Relaxed crystal structures

Ca2Si2AsP3 (C2), relaxed in HSE06:
{"group": "C2", "cell": {"a": 10.344, "b": 6.626, "c": 6.651, "beta": 128.6}, "sites": [["Ca", "4c", 0.1319, 0, 0.8766], ["Si", "4c", 0.1288, 0.5123, 0.3837], ["As", "2a", 0, 0.3327, 0], ["P", "2b", 0, 0.6831, 0.5], ["P", "4c", 0.2518, 0.2624, 0.6728]]}

Mg2C2AsP3 (C2), no spin, relaxed in HSE06:
{"group": "C2", "cell": {"a": 9.47, "b": 5.555, "c": 5.671, "beta": 124.7}, "sites": [["Mg", "4c", 0.1329, 0, 0.8766], ["C", "4c", 0.1311, 0.5183, 0.394], ["As", "2a", 0, 0.354, 0], ["P", "2b", 0, 0.6738, 0.5], ["P", "4c", 0.2511, 0.2649, 0.6555]]}

Mg2Ge2SbP3 (C2), relaxed in HSE06:
{"group": "C2", "cell": {"a": 12.323, "b": 5.877, "c": 5.981, "beta": 117.53}, "sites": [["Mg", "4c", 0.1381, 0, 0.8664], ["Ge", "4c", 0.1297, 0.5386, 0.3945], ["Sb", "2a", 0, 0.2912, 0], ["P", "2b", 0, 0.7522, 0.5], ["P", "4c", 0.2499, 0.2789, 0.7144]]}

Mg2Si2SbP3 (C2), relaxed in HSE06:
{"group": "C2", "cell": {"a": 11.904, "b": 5.827, "c": 5.944, "beta": 118.08}, "sites": [["Mg", "4c", 0.1386, 0, 0.8672], ["Si", "4c", 0.1311, 0.5398, 0.3966], ["Sb", "2a", 0, 0.3034, 0], ["P", "2b", 0, 0.7403, 0.5], ["P", "4c", 0.2503, 0.281, 0.7033]]}

MgSiSb2 (I-42d), relaxed in HSE06:
{"group": "I-42d", "cell": {"a": 6.388, "c": 11.794}, "sites": [["Mg", "4a", 0, 0, 0], ["Si", "4b", 0, 0, 0.5], ["Sb", "8d", 0.2817, 0.25, 0.125]]}
